Relaxed structures from a DFT study of interstitial Mg at the Frank partial of interstitial type in Si (Fd-3m)

They can include metastable forms and reference structures, such as a clean host or a free molecule. Learned potentials proposed many of the starting structures, and made any amorphous part.

The defect in the dipole's cell (MgSi624, charge +1, net moment 1 μB), relaxed in r2SCAN:
625
Lattice="20.0514 -20.3168 -0.0005 20.2121 20.3168 -0.0013 0 0 15.3992" pbc="T T T"
Si 25.357 -12.39 0.022
Si 18.642 -9.753 0.019
Si 14.109 -9.152 0.003
Si 20.892 -9.009 0.04
Si 14.133 -6.76 0.042
Si 25.558 6.781 0.041
Si 18.802 9.022 0.041
Si 25.587 9.174 0.002
Si 21.052 9.769 0.019
Si 14.339 12.401 0.023
Si 25.37 -10.047 0.06
Si 27.656 -9.52 0.105
Si 27.651 -7.138 0.121
Si 20.916 -6.658 0.08
Si 29.917 -6.559 0.134
Si 23.195 -5.973 0.102
Si 16.366 -5.891 0.068
Si 23.235 -3.599 0.142
Si 16.381 -3.512 0.119
Si 11.803 -2.805 0.121
Si 18.657 -2.735 0.13
Si 21.029 2.749 0.128
Si 27.856 2.809 0.121
Si 23.304 3.528 0.117
Si 16.449 3.609 0.141
Si 23.325 5.908 0.066
Si 16.495 5.984 0.102
Si 9.776 6.565 0.134
Si 18.774 6.672 0.08
Si 12.041 7.146 0.121
Si 12.038 9.528 0.105
Si 14.323 10.058 0.061
Si 29.934 -4.162 0.181
Si 25.52 -2.893 0.17
Si 18.706 -0.364 0.194
Si 20.979 0.377 0.193
Si 14.164 2.9 0.17
Si 9.758 4.168 0.179
Si 25.501 -0.474 0.282
Si 14.176 0.48 0.282
Si 11.917 -0.289 0.427
Si 27.758 0.297 0.434
Si 8.307 -1.339 1.475
Si 31.393 1.355 1.51
Si 6.02 -1.136 1.601
Si 33.678 1.142 1.613
Si 35.856 -1.952 1.747
Si 33.749 -1.118 1.674
Si 5.962 1.125 1.659
Si 3.853 1.957 1.743
Si 37.818 1.984 1.737
Si 22.095 18.347 1.733
Si 19.753 -19.148 1.752
Si 17.554 -15.991 1.835
Si 6.397 -4.77 1.841
Si 8.513 -3.635 1.842
Si 31.172 3.654 1.836
Si 33.286 4.794 1.835
Si 22.14 16.005 1.836
Si 19.948 19.158 1.751
Si 24.117 -16.059 1.87
Si 19.75 -15.199 1.853
Si 13.067 -13.196 1.867
Si 26.441 -13.249 1.946
Si 19.748 -12.868 1.898
Si 15.251 -12.221 1.888
Si 21.985 -12.142 1.92
Si 15.264 -9.863 1.925
Si 10.806 -9.567 1.888
Si 17.494 -9.013 1.947
Si 10.865 -7.19 1.886
Si 33.336 -4.739 1.905
Si 35.631 -4.252 1.872
Si 6.362 4.742 1.899
Si 28.82 7.219 1.889
Si 22.2 9.03 1.947
Si 28.891 9.594 1.889
Si 24.43 9.884 1.924
Si 17.712 12.155 1.921
Si 24.442 12.242 1.887
Si 19.947 12.882 1.899
Si 26.625 13.22 1.865
Si 13.254 13.254 1.949
Si 19.945 15.213 1.855
Si 28.739 -10.438 2.033
Si 22.005 -9.807 1.962
Si 24.282 -9.182 1.987
Si 31.001 -7.493 2.044
Si 24.302 -6.819 2.023
Si 17.514 -6.651 1.989
Si 26.584 -6.204 2.049
Si 12.978 -6.02 1.971
Si 19.776 -5.881 2.009
Si 12.971 -3.586 2.036
Si 24.45 2.74 2.05
Si 19.877 3.532 2.049
Si 26.701 3.604 2.037
Si 19.915 5.895 2.008
Si 26.711 6.039 1.969
Si 13.108 6.213 2.05
Si 22.176 6.668 1.988
Si 15.388 6.831 2.024
Si 8.693 7.5 2.044
Si 15.412 9.194 1.988
Si 17.688 9.82 1.963
Si 10.954 10.445 2.034
Si 26.617 -3.797 2.085
Si 19.807 -3.517 2.051
Si 28.897 -3.155 2.139
Si 22.093 -2.79 2.069
Si 15.229 -2.728 2.051
Si 22.114 -0.415 2.125
Si 17.569 0.427 2.126
Si 17.591 2.802 2.069
Si 10.792 3.161 2.139
Si 13.07 3.806 2.085
Si 15.304 -0.334 2.179
Si 24.377 0.347 2.179
Si 28.805 -0.718 2.433
Si 10.882 0.723 2.426
Si 8.834 -0.069 3.337
Si 30.854 0.068 3.353
Si 5.043 -1.93 3.547
Si 32.534 -1.591 3.585
Si 2.888 -1.16 3.649
Si 36.812 1.17 3.649
Si 7.162 1.597 3.578
Si 34.659 1.945 3.553
Si 20.765 -18.341 3.68
Si 36.854 -1.143 3.667
Si 2.851 1.153 3.665
Si 34.498 4.235 3.746
Si 18.939 18.352 3.682
Si 20.828 -15.999 3.773
Si 23.046 -15.26 3.797
Si 16.455 -15.219 3.763
Si 16.421 -12.897 3.807
Si 23.075 -12.947 3.842
Si 18.636 -12.094 3.826
Si 11.951 -10.221 3.815
Si 9.716 -6.539 3.802
Si 5.193 -4.22 3.757
Si 9.737 -4.15 3.789
Si 32.247 -3.878 3.823
Si 7.446 3.884 3.821
Si 29.933 4.173 3.771
Si 29.977 6.562 3.798
Si 32.104 7.732 3.792
Si 27.742 10.252 3.812
Si 21.06 12.11 3.827
Si 27.796 12.614 3.794
Si 23.274 12.916 3.809
Si 16.62 12.956 3.844
Si 23.236 15.238 3.767
Si 16.652 15.27 3.799
Si 18.868 16.01 3.776
Si 25.356 -12.391 3.872
Si 25.37 -10.048 3.91
Si 18.642 -9.753 3.868
Si 14.108 -9.152 3.853
Si 20.892 -9.008 3.89
Si 14.133 -6.761 3.893
Si 20.917 -6.657 3.93
Si 16.366 -5.891 3.918
Si 23.323 5.909 3.916
Si 18.774 6.672 3.93
Si 25.555 6.783 3.889
Si 18.802 9.023 3.891
Si 25.586 9.176 3.852
Si 21.052 9.77 3.869
Si 14.324 10.057 3.912
Si 14.341 12.4 3.875
Si 27.655 -9.52 3.954
Si 27.651 -7.138 3.97
Si 29.916 -6.559 3.983
Si 23.196 -5.972 3.951
Si 29.934 -4.162 4.028
Si 23.236 -3.598 3.991
Si 16.38 -3.512 3.969
Si 25.522 -2.891 4.018
Si 11.803 -2.805 3.971
Si 18.657 -2.735 3.98
Si 18.705 -0.364 4.044
Si 20.978 0.377 4.042
Si 21.024 2.749 3.978
Si 27.876 2.816 3.964
Si 14.164 2.9 4.02
Si 23.297 3.529 3.965
Si 16.45 3.609 3.992
Si 9.758 4.169 4.029
Si 16.495 5.985 3.952
Si 9.777 6.565 3.984
Si 12.041 7.146 3.971
Si 12.039 9.528 3.955
Si 25.505 -0.471 4.13
Si 14.176 0.48 4.132
Si 11.917 -0.29 4.277
Si 27.761 0.304 4.275
Si 8.307 -1.339 5.324
Si 31.386 1.354 5.323
Si 6.019 -1.136 5.449
Si 33.673 1.147 5.45
Si 33.743 -1.114 5.508
Si 5.961 1.125 5.506
Si 19.754 -19.147 5.601
Si 35.85 -1.949 5.588
Si 3.852 1.957 5.588
Si 37.82 1.985 5.58
Si 22.096 18.347 5.584
Si 19.949 19.158 5.602
Si 24.118 -16.059 5.718
Si 17.555 -15.99 5.68
Si 19.752 -15.198 5.702
Si 13.067 -13.194 5.711
Si 19.749 -12.867 5.746
Si 15.252 -12.22 5.734
Si 10.806 -9.565 5.74
Si 10.865 -7.189 5.738
Si 6.397 -4.771 5.692
Si 33.334 -4.733 5.749
Si 35.63 -4.249 5.72
Si 8.513 -3.635 5.691
Si 31.176 3.652 5.656
Si 6.363 4.742 5.749
Si 33.287 4.797 5.674
Si 28.816 7.227 5.722
Si 28.889 9.6 5.735
Si 24.443 12.242 5.737
Si 19.947 12.882 5.749
Si 26.626 13.219 5.717
Si 19.945 15.213 5.705
Si 22.14 16.005 5.686
Si 26.441 -13.249 5.796
Si 21.985 -12.141 5.77
Si 15.264 -9.862 5.774
Si 22.006 -9.806 5.811
Si 24.283 -9.182 5.836
Si 17.495 -9.012 5.796
Si 17.514 -6.65 5.839
Si 12.978 -6.019 5.821
Si 26.709 6.04 5.817
Si 22.177 6.668 5.838
Si 22.201 9.03 5.797
Si 15.412 9.193 5.839
Si 17.688 9.82 5.813
Si 24.43 9.883 5.775
Si 17.712 12.155 5.772
Si 13.253 13.258 5.798
Si 28.739 -10.437 5.883
Si 31.001 -7.491 5.893
Si 24.303 -6.819 5.872
Si 26.584 -6.203 5.898
Si 19.776 -5.88 5.858
Si 26.616 -3.797 5.933
Si 12.971 -3.585 5.886
Si 19.807 -3.517 5.9
Si 22.093 -2.79 5.918
Si 15.229 -2.728 5.902
Si 24.444 2.74 5.894
Si 17.592 2.802 5.919
Si 19.878 3.532 5.9
Si 26.693 3.605 5.867
Si 13.07 3.805 5.935
Si 19.915 5.895 5.859
Si 13.108 6.212 5.9
Si 15.388 6.83 5.874
Si 8.693 7.5 5.893
Si 10.955 10.446 5.883
Si 28.896 -3.158 5.986
Si 22.114 -0.415 5.975
Si 15.305 -0.334 6.03
Si 24.376 0.347 6.026
Si 17.569 0.427 5.976
Si 10.792 3.161 5.989
Si 28.797 -0.719 6.273
Si 10.88 0.723 6.276
Si 8.832 -0.068 7.186
Si 30.861 0.054 7.161
Si 5.045 -1.929 7.396
Si 32.545 -1.589 7.429
Si 7.159 1.597 7.427
Si 34.663 1.951 7.387
Si 20.773 -18.34 7.525
Si 2.891 -1.16 7.498
Si 36.847 -1.145 7.511
Si 2.857 1.153 7.513
Si 36.813 1.168 7.49
Si 29.849 4.207 7.518
Si 18.935 18.352 7.531
Si 20.833 -15.998 7.62
Si 23.05 -15.259 7.646
Si 16.46 -15.215 7.61
Si 5.193 -4.219 7.607
Si 9.737 -4.149 7.64
Si 34.502 4.239 7.582
Si 29.966 6.59 7.638
Si 32.108 7.733 7.638
Si 27.798 12.61 7.647
Si 23.237 15.238 7.616
Si 16.649 15.273 7.648
Si 18.866 16.01 7.625
Si 16.422 -12.894 7.653
Si 23.077 -12.945 7.691
Si 25.357 -12.39 7.721
Si 18.638 -12.092 7.675
Si 11.954 -10.219 7.668
Si 18.643 -9.752 7.718
Si 14.109 -9.15 7.702
Si 20.893 -9.007 7.739
Si 14.134 -6.758 7.743
Si 9.714 -6.538 7.653
Si 32.248 -3.876 7.672
Si 7.446 3.883 7.67
Si 25.558 6.781 7.74
Si 18.803 9.022 7.741
Si 25.588 9.174 7.703
Si 21.052 9.769 7.719
Si 27.745 10.245 7.667
Si 21.06 12.109 7.676
Si 14.339 12.402 7.723
Si 23.274 12.916 7.659
Si 16.619 12.959 7.694
Si 25.371 -10.046 7.759
Si 27.656 -9.518 7.804
Si 27.652 -7.136 7.82
Si 20.916 -6.657 7.78
Si 29.917 -6.557 7.833
Si 23.196 -5.972 7.8
Si 16.367 -5.89 7.768
Si 23.235 -3.598 7.841
Si 16.381 -3.511 7.819
Si 11.803 -2.805 7.821
Si 18.657 -2.735 7.829
Si 21.028 2.749 7.829
Si 27.841 2.808 7.804
Si 23.303 3.528 7.816
Si 16.449 3.608 7.842
Si 23.325 5.908 7.767
Si 16.495 5.984 7.802
Si 9.776 6.565 7.833
Si 18.774 6.671 7.78
Si 12.041 7.146 7.821
Si 12.039 9.528 7.804
Si 14.323 10.059 7.761
Si 29.935 -4.158 7.877
Si 25.521 -2.892 7.867
Si 18.706 -0.364 7.894
Si 20.979 0.377 7.893
Si 14.164 2.9 7.87
Si 9.758 4.169 7.879
Si 25.5 -0.473 7.979
Si 14.176 0.48 7.982
Si 11.917 -0.289 8.127
Si 27.756 0.3 8.119
Si 31.384 1.37 9.133
Si 8.307 -1.338 9.174
Si 6.019 -1.136 9.3
Si 33.704 1.145 9.295
Si 19.768 -19.149 9.446
Si 35.844 -1.944 9.436
Si 33.728 -1.117 9.37
Si 5.961 1.126 9.357
Si 3.851 1.957 9.439
Si 37.835 1.985 9.413
Si 31.074 3.738 9.402
Si 22.098 18.346 9.432
Si 19.95 19.156 9.448
Si 17.567 -15.991 9.52
Si 6.397 -4.771 9.541
Si 8.513 -3.634 9.541
Si 33.286 4.813 9.501
Si 22.141 16.004 9.535
Si 24.119 -16.059 9.569
Si 19.762 -15.196 9.551
Si 13.065 -13.175 9.572
Si 26.441 -13.249 9.645
Si 19.751 -12.865 9.595
Si 15.257 -12.216 9.582
Si 21.988 -12.14 9.619
Si 15.264 -9.857 9.624
Si 10.804 -9.563 9.59
Si 17.496 -9.011 9.646
Si 10.865 -7.188 9.588
Si 33.331 -4.73 9.601
Si 35.626 -4.246 9.57
Si 6.363 4.742 9.599
Si 28.82 7.211 9.586
Si 22.201 9.03 9.647
Si 28.894 9.589 9.591
Si 24.43 9.883 9.625
Si 17.712 12.155 9.621
Si 24.443 12.241 9.587
Si 19.948 12.88 9.597
Si 26.626 13.219 9.567
Si 13.252 13.259 9.648
Si 19.947 15.211 9.552
Si 28.739 -10.437 9.732
Si 22.007 -9.805 9.661
Si 24.284 -9.18 9.686
Si 31 -7.491 9.742
Si 24.305 -6.816 9.722
Si 17.514 -6.649 9.689
Si 26.587 -6.2 9.748
Si 12.979 -6.017 9.671
Si 19.777 -5.88 9.708
Si 12.972 -3.584 9.736
Si 24.45 2.739 9.749
Si 19.878 3.531 9.75
Si 26.702 3.604 9.73
Si 19.915 5.895 9.708
Si 26.71 6.036 9.67
Si 13.108 6.212 9.749
Si 22.177 6.668 9.688
Si 15.388 6.83 9.723
Si 8.694 7.5 9.743
Si 15.412 9.193 9.687
Si 17.688 9.82 9.663
Si 10.955 10.446 9.733
Si 26.619 -3.791 9.783
Si 19.807 -3.517 9.75
Si 28.902 -3.149 9.836
Si 22.094 -2.79 9.769
Si 15.229 -2.727 9.751
Si 22.115 -0.415 9.825
Si 17.569 0.427 9.826
Si 17.592 2.802 9.769
Si 10.792 3.161 9.838
Si 13.07 3.806 9.785
Si 15.305 -0.334 9.879
Si 24.379 0.346 9.879
Si 28.798 -0.704 10.119
Si 10.881 0.724 10.126
Si 8.832 -0.068 11.037
Si 30.846 0.097 11.048
Si 5.044 -1.929 11.246
Si 32.515 -1.581 11.28
Si 2.889 -1.16 11.348
Si 7.16 1.598 11.277
Si 34.787 1.902 11.267
Mg 32.364 2.7 11.294
Si 20.769 -18.34 11.38
Si 36.858 -1.176 11.365
Si 36.926 1.131 11.355
Si 2.854 1.154 11.364
Si 34.547 4.249 11.44
Si 18.951 18.341 11.38
Si 20.833 -15.998 11.473
Si 23.05 -15.259 11.497
Si 16.505 -15.204 11.459
Si 16.421 -12.883 11.507
Si 23.076 -12.946 11.542
Si 18.643 -12.092 11.526
Si 11.954 -10.21 11.517
Si 9.715 -6.537 11.502
Si 5.193 -4.219 11.457
Si 9.738 -4.148 11.489
Si 32.239 -3.874 11.521
Si 7.446 3.884 11.521
Si 29.904 4.185 11.473
Si 29.985 6.577 11.502
Si 32.105 7.744 11.496
Si 27.744 10.246 11.514
Si 21.06 12.11 11.526
Si 27.798 12.61 11.495
Si 23.274 12.916 11.508
Si 16.619 12.958 11.542
Si 23.237 15.238 11.466
Si 16.651 15.273 11.497
Si 18.872 16.001 11.475
Si 25.357 -12.39 11.571
Si 25.37 -10.047 11.609
Si 18.642 -9.751 11.568
Si 14.111 -9.148 11.553
Si 20.893 -9.008 11.589
Si 14.135 -6.757 11.593
Si 20.916 -6.658 11.63
Si 16.367 -5.89 11.618
Si 23.324 5.907 11.617
Si 18.774 6.671 11.63
Si 25.556 6.78 11.591
Si 18.802 9.022 11.59
Si 25.588 9.173 11.552
Si 21.052 9.769 11.568
Si 14.323 10.057 11.61
Si 14.34 12.4 11.572
Si 27.656 -9.519 11.654
Si 27.65 -7.137 11.67
Si 29.915 -6.559 11.682
Si 23.196 -5.973 11.651
Si 29.928 -4.162 11.727
Si 23.235 -3.598 11.691
Si 16.381 -3.511 11.669
Si 25.522 -2.894 11.719
Si 11.803 -2.804 11.671
Si 18.657 -2.735 11.679
Si 18.706 -0.364 11.743
Si 20.979 0.377 11.742
Si 21.028 2.748 11.678
Si 27.863 2.801 11.664
Si 14.164 2.9 11.719
Si 23.302 3.528 11.667
Si 16.45 3.609 11.691
Si 9.758 4.169 11.729
Si 16.495 5.984 11.651
Si 9.776 6.565 11.683
Si 12.041 7.147 11.671
Si 12.038 9.528 11.654
Si 25.502 -0.476 11.832
Si 14.176 0.48 11.832
Si 11.917 -0.289 11.977
Si 27.762 0.294 11.978
Si 8.307 -1.338 13.024
Si 6.019 -1.136 13.149
Si 33.727 -1.137 13.205
Si 5.96 1.126 13.207
Si 33.695 1.125 13.179
Si 31.341 1.285 13.157
Si 19.774 -19.15 13.307
Si 35.848 -1.951 13.294
Si 3.851 1.957 13.29
Si 37.843 1.986 13.308
Si 22.099 18.346 13.284
Si 19.951 19.155 13.303
Si 24.119 -16.059 13.42
Si 17.562 -15.99 13.393
Si 19.759 -15.197 13.402
Si 13.062 -13.199 13.409
Si 19.75 -12.866 13.449
Si 15.251 -12.225 13.439
Si 10.804 -9.562 13.44
Si 10.865 -7.187 13.437
Si 6.397 -4.771 13.39
Si 33.332 -4.735 13.446
Si 35.628 -4.252 13.42
Si 8.513 -3.634 13.391
Si 31.109 3.655 13.444
Si 6.363 4.742 13.449
Si 33.283 4.78 13.393
Si 28.82 7.214 13.435
Si 28.893 9.591 13.436
Si 24.443 12.242 13.437
Si 19.948 12.88 13.449
Si 26.626 13.219 13.415
Si 19.947 15.21 13.406
Si 22.141 16.004 13.386
Si 26.441 -13.249 13.496
Si 21.987 -12.141 13.47
Si 15.262 -9.864 13.474
Si 22.006 -9.806 13.512
Si 24.283 -9.182 13.536
Si 17.494 -9.014 13.497
Si 17.513 -6.651 13.538
Si 12.979 -6.017 13.521
Si 26.711 6.036 13.517
Si 22.177 6.668 13.538
Si 22.201 9.03 13.496
Si 15.412 9.193 13.537
Si 17.688 9.82 13.512
Si 24.43 9.883 13.474
Si 17.712 12.155 13.47
Si 13.252 13.255 13.495
Si 28.739 -10.438 13.582
Si 31 -7.492 13.592
Si 24.302 -6.819 13.573
Si 26.584 -6.204 13.599
Si 19.776 -5.881 13.558
Si 26.615 -3.797 13.635
Si 12.972 -3.584 13.586
Si 19.807 -3.518 13.6
Si 22.094 -2.791 13.619
Si 15.229 -2.727 13.601
Si 24.452 2.739 13.597
Si 17.592 2.803 13.619
Si 19.879 3.531 13.599
Si 26.706 3.603 13.581
Si 13.07 3.806 13.635
Si 19.915 5.895 13.558
Si 13.108 6.212 13.599
Si 15.388 6.83 13.573
Si 8.693 7.5 13.593
Si 10.954 10.446 13.583
Si 28.896 -3.161 13.689
Si 22.115 -0.415 13.674
Si 15.305 -0.333 13.729
Si 24.378 0.346 13.729
Si 17.569 0.427 13.676
Si 10.792 3.161 13.688
Si 28.795 -0.724 13.984
Si 10.88 0.723 13.976
Si 8.832 -0.068 14.887
Si 30.838 0.003 14.993
Si 5.045 -1.929 15.097
Si 32.558 -1.612 15.147
Si 7.159 1.597 15.127
Si 34.663 1.947 15.117
Si 20.775 -18.341 15.237
Si 2.89 -1.16 15.199
Si 36.848 -1.148 15.218
Si 2.859 1.153 15.217
Si 36.815 1.164 15.204
Si 18.936 18.351 15.23
Si 20.831 -15.998 15.325
Si 23.048 -15.259 15.347
Si 16.456 -15.218 15.316
Si 5.193 -4.219 15.306
Si 9.737 -4.148 15.339
Si 34.499 4.235 15.307
Si 32.109 7.727 15.344
Si 27.797 12.61 15.344
Si 23.237 15.238 15.316
Si 16.651 15.27 15.349
Si 18.868 16.008 15.325
Si 16.42 -12.896 15.359
Si 23.076 -12.946 15.392
Si 18.637 -12.094 15.376
Si 11.954 -10.223 15.362
Si 9.714 -6.537 15.352
Si 32.25 -3.894 15.374
Si 7.446 3.883 15.371
Si 29.888 4.193 15.381
Si 29.973 6.578 15.352
Si 27.745 10.246 15.363
Si 21.06 12.109 15.377
Si 23.274 12.916 15.358
Si 16.619 12.957 15.392
